Relaxed surfaces of LiIrO2 (R-3m)

Miller indices refer to the conventional cell with roughly a = 3.1 Å, c = 13.9 Å. A slab's termination, or an adsorbate's site, needn't be the most stable one. Unless it was free, the lattice is the bulk crystal's, which may come from another functional.

A (0001) slab (4 Ir, 4 Li and 8 O atoms), relaxed in r2SCAN:
16
Lattice="3.1537 0 0 0 5.4624 0 0 0 23.437" pbc="T T F"
Li 0 0.048 7.629
O 1.577 4.611 8.397
O 0 1.795 8.462
Ir 0 3.642 9.401
Ir 1.577 0.933 9.469
O 1.577 2.775 10.421
O 0 5.443 10.457
Li 1.577 4.573 11.676
Li 0 1.799 11.761
O 1.577 0.93 12.981
O 0 3.598 13.016
Ir 1.577 2.731 14.036
Ir 0 5.44 13.968
O 0 1.762 15.04
O 1.577 4.578 14.976
Li 1.577 0.863 15.808

A (0001) slab with CO added as an adsorbate (1 C, 8 Ir, 8 Li and 17 O atoms), relaxed in r2SCAN with the first 18 atoms held:
34
Lattice="3.1537 5.4624 0 -3.1537 5.4624 0 0 0 23.437" pbc="T T F"
Li 0 0.048 6.379
Li 0 5.51 6.379
O -1.577 4.611 7.147
O 1.577 4.611 7.147
O 0 1.795 7.212
O 0 7.258 7.212
Ir 0 3.642 8.151
Ir -1.577 6.395 8.219
Ir 1.577 6.395 8.219
Ir 0 9.105 8.151
O -1.577 2.775 9.171
O 1.577 2.775 9.171
O 0 5.443 9.207
O 0 10.905 9.207
Li -1.577 4.573 10.426
Li 1.577 4.573 10.426
Li 0 1.799 10.511
Li 0 7.262 10.511
O -1.579 6.392 11.731
O 1.576 6.386 11.733
O 0.001 3.599 11.763
O -0.004 9.063 11.764
Ir 0 5.442 12.721
Ir -0.003 10.905 12.722
Ir 1.575 2.73 12.786
Ir 1.575 8.188 12.78
O -1.577 4.566 13.693
O 1.575 4.58 13.728
O -0.005 1.767 13.78
O 0 7.227 13.78
Li 1.576 6.342 14.607
Li -1.585 6.379 14.657
C -1.711 4.641 16.042
O -1.751 3.56 16.382

A (0001) slab with CO added as an adsorbate (1 C, 8 Ir, 8 Li and 17 O atoms), relaxed in r2SCAN with the first 18 atoms held:
34
Lattice="3.1537 5.4624 0 -3.1537 5.4624 0 0 0 23.437" pbc="T T F"
Li 0 0.048 6.379
Li 0 5.51 6.379
O -1.577 4.611 7.147
O 1.577 4.611 7.147
O 0 1.795 7.212
O 0 7.258 7.212
Ir 0 3.642 8.151
Ir -1.577 6.395 8.219
Ir 1.577 6.395 8.219
Ir 0 9.105 8.151
O -1.577 2.775 9.171
O 1.577 2.775 9.171
O 0 5.443 9.207
O 0 10.905 9.207
Li -1.577 4.573 10.426
Li 1.577 4.573 10.426
Li 0 1.799 10.511
Li 0 7.262 10.511
O -1.577 6.385 11.719
O 1.575 6.4 11.736
O -0.015 3.588 11.769
O 0.014 9.05 11.769
Ir -0.002 5.436 12.712
Ir 0 10.898 12.712
Ir -1.577 8.186 12.774
Ir 1.576 8.185 12.81
O -1.579 4.581 13.717
O 1.576 4.572 13.717
O 0.019 1.755 13.769
O -0.019 7.217 13.769
Li -1.574 6.315 14.578
Li 1.572 6.309 14.63
C -1.457 2.538 16.068
O -1.346 3.566 16.522

A (0001) slab (8 Ir, 8 Li and 16 O atoms), relaxed in HSE06+D4 with the first 18 atoms held:
32
Lattice="3.1537 5.4624 0 -3.1537 5.4624 0 0 0 23.437" pbc="T T F"
Li 0 0.048 6.379
Li 0 5.51 6.379
O -1.577 4.611 7.147
O 1.577 4.611 7.147
O 0 1.795 7.212
O 0 7.258 7.212
Ir 0 3.642 8.151
Ir -1.577 6.395 8.219
Ir 1.577 6.395 8.219
Ir 0 9.105 8.151
O -1.577 2.775 9.171
O 1.577 2.775 9.171
O 0 5.443 9.207
O 0 10.905 9.207
Li -1.577 4.573 10.426
Li 1.577 4.573 10.426
Li 0 1.799 10.511
Li 0 7.262 10.511
O 0 3.593 11.73
O -1.577 6.385 11.697
O 1.577 6.385 11.697
O 0 9.055 11.73
Ir 0 5.434 12.658
Ir -1.577 8.187 12.726
Ir 1.577 8.187 12.726
Ir 0 10.897 12.658
O -1.577 4.572 13.645
O 1.577 4.572 13.645
O 0 1.756 13.709
O 0 7.218 13.709
Li -1.577 6.314 14.471
Li 1.577 6.314 14.471

A (0001) slab with CO added as an adsorbate (1 C, 8 Ir, 8 Li and 17 O atoms), relaxed in HSE06+D4 with the first 18 atoms held:
34
Lattice="3.1537 5.4624 0 -3.1537 5.4624 0 0 0 23.437" pbc="T T F"
Li 0 0.048 6.379
Li 0 5.51 6.379
O -1.577 4.611 7.147
O 1.577 4.611 7.147
O 0 1.795 7.212
O 0 7.258 7.212
Ir 0 3.642 8.151
Ir -1.577 6.395 8.219
Ir 1.577 6.395 8.219
Ir 0 9.105 8.151
O -1.577 2.775 9.171
O 1.577 2.775 9.171
O 0 5.443 9.207
O 0 10.905 9.207
Li -1.577 4.573 10.426
Li 1.577 4.573 10.426
Li 0 1.799 10.511
Li 0 7.262 10.511
O 0.005 3.598 11.727
O -1.576 6.388 11.698
O 1.579 6.381 11.7
O -0.001 9.061 11.728
Ir 0.003 5.439 12.66
Ir -1.575 8.19 12.726
Ir 1.579 8.186 12.718
Ir 0.001 10.901 12.661
O -1.575 4.563 13.617
O 1.579 4.577 13.648
O -0.002 1.763 13.701
O 0.005 7.224 13.701
Li 1.579 6.332 14.503
Li -1.577 6.38 14.56
C -1.596 4.634 15.963
O -1.588 3.56 16.307
